Relaxed structures from a DFT study of Al(iPr-amd)Cl adsorbed on Al-terminated θ-CuAl2(001)

They can include metastable forms and reference structures, such as a clean host or a free molecule. Learned potentials proposed many of the starting structures, and made any amorphous part.

A slab (Al81C8ClCu30H17N2), relaxed in rev-vdW-DF2 with the first 60 atoms held:
139
Lattice="13.5152 0 0 0 13.5152 0 0 0 25" pbc="T T F"
Al 2.275 0.068 6
Al 5.474 0.428 6
Al 13.447 2.275 6
Al 3.131 2.635 6
Al 7.681 2.771 6
Al 10.88 3.131 6
Al 5.338 4.978 6
Al 8.537 5.338 6
Al 13.087 5.474 6
Al 2.771 5.834 6
Al 10.744 7.681 6
Al 0.428 8.041 6
Al 4.978 8.177 6
Al 8.177 8.537 6
Al 2.635 10.384 6
Al 5.834 10.744 6
Al 10.384 10.88 6
Al 0.068 11.24 6
Al 8.041 13.087 6
Al 11.24 13.447 6
Cu 0 0 7.218
Cu 9.461 1.352 7.218
Cu 5.406 2.703 7.218
Cu 1.352 4.055 7.218
Cu 10.812 5.406 7.218
Cu 6.758 6.758 7.218
Cu 2.703 8.109 7.218
Cu 12.164 9.461 7.218
Cu 8.109 10.812 7.218
Cu 4.055 12.164 7.218
Al 3.987 0.924 8.435
Al 7.186 1.284 8.435
Al 11.736 1.419 8.435
Al 1.419 1.779 8.435
Al 9.393 3.627 8.435
Al 12.591 3.987 8.435
Al 3.627 4.122 8.435
Al 6.826 4.482 8.435
Al 1.284 6.33 8.435
Al 4.482 6.69 8.435
Al 9.033 6.826 8.435
Al 12.232 7.186 8.435
Al 6.69 9.033 8.435
Al 9.889 9.393 8.435
Al 0.924 9.529 8.435
Al 4.122 9.889 8.435
Al 12.096 11.736 8.435
Al 1.779 12.096 8.435
Al 6.33 12.232 8.435
Al 9.529 12.591 8.435
Cu 0 0 9.653
Cu 9.461 1.352 9.653
Cu 5.406 2.703 9.653
Cu 1.352 4.055 9.653
Cu 10.812 5.406 9.653
Cu 6.758 6.758 9.653
Cu 2.703 8.109 9.653
Cu 12.164 9.461 9.653
Cu 8.109 10.812 9.653
Cu 4.055 12.164 9.653
Al 2.294 0.077 10.798
Al 5.486 0.422 10.809
Al 13.418 2.291 10.784
Al 3.137 2.614 10.8
Al 7.699 2.798 10.794
Al 10.894 3.144 10.819
Al 5.326 4.987 10.815
Al 8.555 5.326 10.85
Al 2.78 5.828 10.829
Al 10.713 7.706 10.763
Al 0.388 7.976 10.823
Al 4.97 8.18 10.817
Al 8.183 8.553 10.799
Al 2.627 10.377 10.806
Al 5.814 10.715 10.819
Al 10.381 10.95 10.771
Al 0.112 11.263 10.793
Al 8.02 13.105 10.799
Al 11.239 13.467 10.811
Al 13.055 5.431 10.892
Cu 0.01 0.022 12.103
Cu 9.467 1.346 12.102
Cu 5.416 2.696 12.112
Cu 1.388 4.042 12.095
Cu 6.765 6.747 12.134
Cu 12.177 9.601 12.06
Cu 8.074 10.828 12.113
Cu 4.062 12.144 12.123
Cu 2.638 8.055 12.155
Cu 10.871 5.443 12.267
Al 11.754 1.519 13.034
Al 1.504 1.753 13.022
Al 1.055 6.297 13.037
Al 9.025 7.044 13.027
Al 0.96 9.647 13.02
Al 3.976 0.919 13.098
Al 7.199 1.285 13.095
Al 9.375 3.565 13.131
Al 3.667 4.165 13.076
Al 6.901 4.439 13.07
Al 4.47 6.656 13.104
Al 6.615 9.044 13.089
Al 9.898 9.519 13.078
Al 4.122 9.843 13.095
Al 12.029 11.845 13.064
Al 1.79 12.122 13.115
Al 6.343 12.319 13.07
Al 9.522 12.59 13.096
Al 12.023 7.559 13.186
Al 12.797 3.873 13.311
Al 11.058 5.534 14.729
C 13.48 6.145 14.933
N 12.277 7.072 15.03
N 12.841 4.755 15.088
H 12.672 9.815 15.252
H 0.796 2.3 15.598
H 1.986 5.803 15.646
H 1.468 7.487 15.689
H 11.829 2.294 15.909
H 1.775 3.759 15.875
C 1.128 6.457 15.869
H 10.915 8.249 16.005
Cl 9.412 5.595 16.142
C 11.969 7.975 16.195
C 12.769 9.278 16.208
C 0.929 3.175 16.258
C 13.145 3.978 16.341
H 0.322 9.111 16.408
C 11.993 3.039 16.704
H 11.05 3.578 16.872
H 0.905 6.356 16.942
H 12.383 9.937 17
H 13.239 4.71 17.16
H 1.199 2.791 17.255
H 12.242 2.496 17.628
H 11.613 6.294 17.578
C 12.016 7.314 17.581
H 13.033 7.3 17.995
H 11.393 7.903 18.271

A slab (Al81C8ClCu30H17N2), relaxed in rev-vdW-DF2 with the first 60 atoms held:
139
Lattice="13.5152 0 0 0 13.5152 0 0 0 25" pbc="T T F"
Al 2.275 0.068 6
Al 5.474 0.428 6
Al 13.447 2.275 6
Al 3.131 2.635 6
Al 7.681 2.771 6
Al 10.88 3.131 6
Al 5.338 4.978 6
Al 8.537 5.338 6
Al 13.087 5.474 6
Al 2.771 5.834 6
Al 10.744 7.681 6
Al 0.428 8.041 6
Al 4.978 8.177 6
Al 8.177 8.537 6
Al 2.635 10.384 6
Al 5.834 10.744 6
Al 10.384 10.88 6
Al 0.068 11.24 6
Al 8.041 13.087 6
Al 11.24 13.447 6
Cu 0 0 7.218
Cu 9.461 1.352 7.218
Cu 5.406 2.703 7.218
Cu 1.352 4.055 7.218
Cu 10.812 5.406 7.218
Cu 6.758 6.758 7.218
Cu 2.703 8.109 7.218
Cu 12.164 9.461 7.218
Cu 8.109 10.812 7.218
Cu 4.055 12.164 7.218
Al 3.987 0.924 8.435
Al 7.186 1.284 8.435
Al 11.736 1.419 8.435
Al 1.419 1.779 8.435
Al 9.393 3.627 8.435
Al 12.591 3.987 8.435
Al 3.627 4.122 8.435
Al 6.826 4.482 8.435
Al 1.284 6.33 8.435
Al 4.482 6.69 8.435
Al 9.033 6.826 8.435
Al 12.232 7.186 8.435
Al 6.69 9.033 8.435
Al 9.889 9.393 8.435
Al 0.924 9.529 8.435
Al 4.122 9.889 8.435
Al 12.096 11.736 8.435
Al 1.779 12.096 8.435
Al 6.33 12.232 8.435
Al 9.529 12.591 8.435
Cu 0 0 9.653
Cu 9.461 1.352 9.653
Cu 5.406 2.703 9.653
Cu 1.352 4.055 9.653
Cu 10.812 5.406 9.653
Cu 6.758 6.758 9.653
Cu 2.703 8.109 9.653
Cu 12.164 9.461 9.653
Cu 8.109 10.812 9.653
Cu 4.055 12.164 9.653
Al 11.206 13.404 10.749
Al 2.287 0.068 10.818
Al 5.517 0.397 10.766
Al 13.42 2.278 10.814
Al 3.123 2.613 10.815
Al 7.686 2.77 10.826
Al 10.883 3.124 10.816
Al 5.33 4.982 10.813
Al 8.549 5.329 10.847
Al 13.086 5.498 10.822
Al 2.791 5.83 10.817
Al 10.715 7.711 10.768
Al 0.41 8.042 10.813
Al 5.01 8.217 10.791
Al 8.18 8.548 10.812
Al 2.635 10.389 10.827
Al 10.346 10.87 10.848
Al 0.061 11.235 10.847
Al 8.047 13.059 10.829
Al 5.861 10.749 10.876
Cu 9.436 1.317 12.13
Cu 5.406 2.692 12.125
Cu 1.344 4.056 12.133
Cu 10.794 5.439 12.15
Cu 6.798 6.713 12.098
Cu 2.703 8.104 12.121
Cu 8.095 10.802 12.069
Cu 13.514 13.506 12.127
Cu 12.085 9.507 12.176
Cu 4.139 12.142 12.184
Al 7.079 1.068 12.97
Al 9.155 7.158 13.024
Al 4.256 9.807 13.027
Al 11.836 11.887 12.974
Al 3.952 0.918 13.061
Al 11.703 1.396 13.09
Al 1.465 1.757 13.079
Al 9.371 3.618 13.106
Al 12.545 3.901 13.064
Al 3.653 4.195 13.072
Al 6.887 4.439 13.089
Al 1.219 6.356 13.078
Al 4.52 6.682 13.087
Al 12.251 7.223 13.082
Al 0.915 9.561 13.086
Al 1.79 12.042 13.088
Al 6.806 8.858 13.234
Al 9.269 12.656 13.39
Al 9.823 9.777 13.517
Al 6.434 12.012 13.473
N 9.318 10.516 15.341
N 7.15 11.683 15.327
C 8.688 11.953 15.275
Al 7.514 9.762 15.489
H 12.228 10.24 15.456
H 4.39 11.809 15.539
H 5.368 0.501 15.583
H 10.912 8.244 15.701
H 11.725 11.842 16.033
H 8.772 0.364 16.238
H 6.961 0.861 16.272
C 11.701 10.771 16.267
C 6.061 0.25 16.403
C 9.171 12.869 16.388
H 10.261 12.968 16.352
C 10.29 10.196 16.451
H 5.026 10.468 16.539
C 4.951 11.56 16.456
C 6.318 12.253 16.453
C 10.436 8.678 16.598
H 9.479 8.17 16.767
H 12.279 10.614 17.191
H 5.579 0.559 17.344
H 4.359 11.918 17.312
H 9.861 10.586 17.39
H 6.824 12.008 17.402
H 8.896 12.543 17.406
H 11.091 8.458 17.455
Cl 7.089 9.023 17.484

A slab (Al81C8ClCu30H17N2), relaxed in rev-vdW-DF2 with the first 60 atoms held:
139
Lattice="13.5152 0 0 0 13.5152 0 0 0 25" pbc="T T F"
Al 2.275 0.068 6
Al 5.474 0.428 6
Al 13.447 2.275 6
Al 3.131 2.635 6
Al 7.681 2.771 6
Al 10.88 3.131 6
Al 5.338 4.978 6
Al 8.537 5.338 6
Al 13.087 5.474 6
Al 2.771 5.834 6
Al 10.744 7.681 6
Al 0.428 8.041 6
Al 4.978 8.177 6
Al 8.177 8.537 6
Al 2.635 10.384 6
Al 5.834 10.744 6
Al 10.384 10.88 6
Al 0.068 11.24 6
Al 8.041 13.087 6
Al 11.24 13.447 6
Cu 0 0 7.218
Cu 9.461 1.352 7.218
Cu 5.406 2.703 7.218
Cu 1.352 4.055 7.218
Cu 10.812 5.406 7.218
Cu 6.758 6.758 7.218
Cu 2.703 8.109 7.218
Cu 12.164 9.461 7.218
Cu 8.109 10.812 7.218
Cu 4.055 12.164 7.218
Al 3.987 0.924 8.435
Al 7.186 1.284 8.435
Al 11.736 1.419 8.435
Al 1.419 1.779 8.435
Al 9.393 3.627 8.435
Al 12.591 3.987 8.435
Al 3.627 4.122 8.435
Al 6.826 4.482 8.435
Al 1.284 6.33 8.435
Al 4.482 6.69 8.435
Al 9.033 6.826 8.435
Al 12.232 7.186 8.435
Al 6.69 9.033 8.435
Al 9.889 9.393 8.435
Al 0.924 9.529 8.435
Al 4.122 9.889 8.435
Al 12.096 11.736 8.435
Al 1.779 12.096 8.435
Al 6.33 12.232 8.435
Al 9.529 12.591 8.435
Cu 0 0 9.653
Cu 9.461 1.352 9.653
Cu 5.406 2.703 9.653
Cu 1.352 4.055 9.653
Cu 10.812 5.406 9.653
Cu 6.758 6.758 9.653
Cu 2.703 8.109 9.653
Cu 12.164 9.461 9.653
Cu 8.109 10.812 9.653
Cu 4.055 12.164 9.653
Al 2.315 0.133 10.823
Al 5.505 0.404 10.763
Al 13.438 2.28 10.829
Al 7.663 2.783 10.849
Al 10.892 3.122 10.814
Al 5.324 4.965 10.818
Al 8.52 5.311 10.794
Al 13.081 5.495 10.8
Al 2.8 5.817 10.783
Al 10.732 7.687 10.809
Al 0.409 8.031 10.798
Al 4.979 8.157 10.811
Al 8.198 8.519 10.799
Al 2.591 10.361 10.793
Al 5.837 10.674 10.77
Al 10.405 10.909 10.819
Al 0.076 11.247 10.806
Al 8.034 13.072 10.799
Al 11.248 13.444 10.816
Al 3.163 2.678 10.891
Cu 9.453 1.361 12.134
Cu 1.312 4.065 12.095
Cu 10.802 5.413 12.112
Cu 6.75 6.763 12.102
Cu 2.693 8.086 12.103
Cu 12.156 9.48 12.123
Cu 8.145 10.796 12.113
Cu 4.042 12.024 12.06
Cu 0.064 0.053 12.155
Cu 5.345 2.668 12.269
Al 7.192 1.067 13.028
Al 1.651 1.807 13.034
Al 1.2 6.355 13.022
Al 4.463 6.588 13.034
Al 1.744 11.977 13.021
Al 11.748 1.451 13.104
Al 9.318 3.669 13.07
Al 12.549 3.943 13.076
Al 6.844 4.545 13.131
Al 9.018 6.824 13.095
Al 12.244 7.19 13.098
Al 6.696 9.035 13.096
Al 9.876 9.305 13.07
Al 0.914 9.503 13.115
Al 4.189 9.779 13.064
Al 12.097 11.78 13.095
Al 6.321 12.105 13.078
Al 9.603 12.58 13.089
Al 4.204 0.55 13.19
Al 3.415 4.236 13.313
Al 5.156 2.584 14.733
C 2.737 1.958 14.932
N 3.947 1.038 15.032
N 3.366 3.352 15.088
H 3.581 11.808 15.253
H 0.706 2.269 15.633
H 1.852 5.782 15.597
H 1.255 0.595 15.689
C 1.575 1.633 15.864
H 0.901 4.306 15.877
H 4.33 5.837 15.906
H 5.319 13.394 16.014
C 4.26 0.14 16.2
Cl 6.793 2.549 16.154
C 3.476 12.343 16.209
C 3.051 4.126 16.34
C 1.737 4.905 16.259
H 2.406 12.495 16.409
C 4.186 5.086 16.7
H 1.791 1.744 16.937
H 5.14 4.566 16.861
H 3.87 11.687 17.002
H 2.972 3.393 17.16
H 1.462 5.285 17.255
C 4.2 0.8 17.585
H 4.593 1.824 17.584
H 3.93 5.622 17.626
H 3.181 0.805 17.994
H 4.826 0.218 18.278

A slab (Al81C8ClCu30H17N2), relaxed in rev-vdW-DF2 with the first 60 atoms held:
139
Lattice="13.5152 0 0 0 13.5152 0 0 0 25" pbc="T T F"
Al 2.275 0.068 6
Al 5.474 0.428 6
Al 13.447 2.275 6
Al 3.131 2.635 6
Al 7.681 2.771 6
Al 10.88 3.131 6
Al 5.338 4.978 6
Al 8.537 5.338 6
Al 13.087 5.474 6
Al 2.771 5.834 6
Al 10.744 7.681 6
Al 0.428 8.041 6
Al 4.978 8.177 6
Al 8.177 8.537 6
Al 2.635 10.384 6
Al 5.834 10.744 6
Al 10.384 10.88 6
Al 0.068 11.24 6
Al 8.041 13.087 6
Al 11.24 13.447 6
Cu 0 0 7.218
Cu 9.461 1.352 7.218
Cu 5.406 2.703 7.218
Cu 1.352 4.055 7.218
Cu 10.812 5.406 7.218
Cu 6.758 6.758 7.218
Cu 2.703 8.109 7.218
Cu 12.164 9.461 7.218
Cu 8.109 10.812 7.218
Cu 4.055 12.164 7.218
Al 3.987 0.924 8.435
Al 7.186 1.284 8.435
Al 11.736 1.419 8.435
Al 1.419 1.779 8.435
Al 9.393 3.627 8.435
Al 12.591 3.987 8.435
Al 3.627 4.122 8.435
Al 6.826 4.482 8.435
Al 1.284 6.33 8.435
Al 4.482 6.69 8.435
Al 9.033 6.826 8.435
Al 12.232 7.186 8.435
Al 6.69 9.033 8.435
Al 9.889 9.393 8.435
Al 0.924 9.529 8.435
Al 4.122 9.889 8.435
Al 12.096 11.736 8.435
Al 1.779 12.096 8.435
Al 6.33 12.232 8.435
Al 9.529 12.591 8.435
Cu 0 0 9.653
Cu 9.461 1.352 9.653
Cu 5.406 2.703 9.653
Cu 1.352 4.055 9.653
Cu 10.812 5.406 9.653
Cu 6.758 6.758 9.653
Cu 2.703 8.109 9.653
Cu 12.164 9.461 9.653
Cu 8.109 10.812 9.653
Cu 4.055 12.164 9.653
Al 2.295 0.082 10.817
Al 5.514 0.448 10.81
Al 13.429 2.27 10.792
Al 3.142 2.607 10.806
Al 10.873 3.127 10.771
Al 5.348 4.98 10.772
Al 13.091 5.525 10.791
Al 2.791 5.837 10.791
Al 10.71 7.67 10.784
Al 0.413 8.047 10.819
Al 5.009 8.243 10.772
Al 8.191 8.517 10.784
Al 2.627 10.401 10.824
Al 0.066 11.232 10.829
Al 8.031 13.114 10.809
Al 11.211 13.408 10.785
Al 7.684 2.786 10.928
Al 8.526 5.301 10.91
Al 5.856 10.779 10.854
Al 10.365 10.86 10.875
Cu 9.443 1.399 12.133
Cu 5.446 2.743 12.143
Cu 1.359 4.062 12.124
Cu 10.788 5.399 12.117
Cu 6.789 6.746 12.112
Cu 2.689 8.138 12.123
Cu 12.108 9.462 12.148
Cu 4.089 12.177 12.137
Cu 0.015 13.505 12.125
Cu 8.126 10.804 12.151
Al 11.755 1.419 13.019
Al 12.597 3.91 12.969
Al 3.632 4.199 13.011
Al 4.458 6.695 12.974
Al 6.426 12.471 13.045
Al 4.034 0.938 13.121
Al 1.523 1.747 13.066
Al 1.193 6.374 13.065
Al 12.202 7.189 13.098
Al 6.703 9.016 13.102
Al 9.754 9.016 13.052
Al 0.898 9.582 13.092
Al 4.222 9.867 13.071
Al 11.993 11.781 13.076
Al 1.794 12.048 13.085
Al 9.508 12.635 13.127
Al 9.804 3.53 13.387
Al 6.448 4.668 13.386
Al 7.253 1.485 13.45
Al 8.91 6.443 13.479
C 8.53 5.305 15.248
N 9.365 3.984 15.265
N 7.067 4.752 15.264
Al 7.73 2.909 15.538
H 12.397 4.168 15.508
H 4.759 6.721 15.517
H 11.374 2.01 15.607
H 4.272 4.388 15.604
H 11.488 5.668 15.763
H 6.385 7.374 15.788
C 11.675 4.669 16.176
C 5.633 6.682 16.189
C 10.406 3.821 16.346
C 6.137 5.241 16.348
H 9.868 6.541 16.42
H 8.21 7.101 16.415
C 10.813 2.353 16.492
C 4.929 4.312 16.486
C 8.828 6.196 16.451
H 5.21 3.26 16.63
H 9.957 1.685 16.651
H 12.173 4.788 17.151
H 5.3 7.067 17.166
H 9.919 4.11 17.29
H 6.699 5.171 17.292
H 11.48 2.249 17.362
H 4.337 4.619 17.362
H 8.662 5.715 17.429
Cl 7.547 2.369 17.638
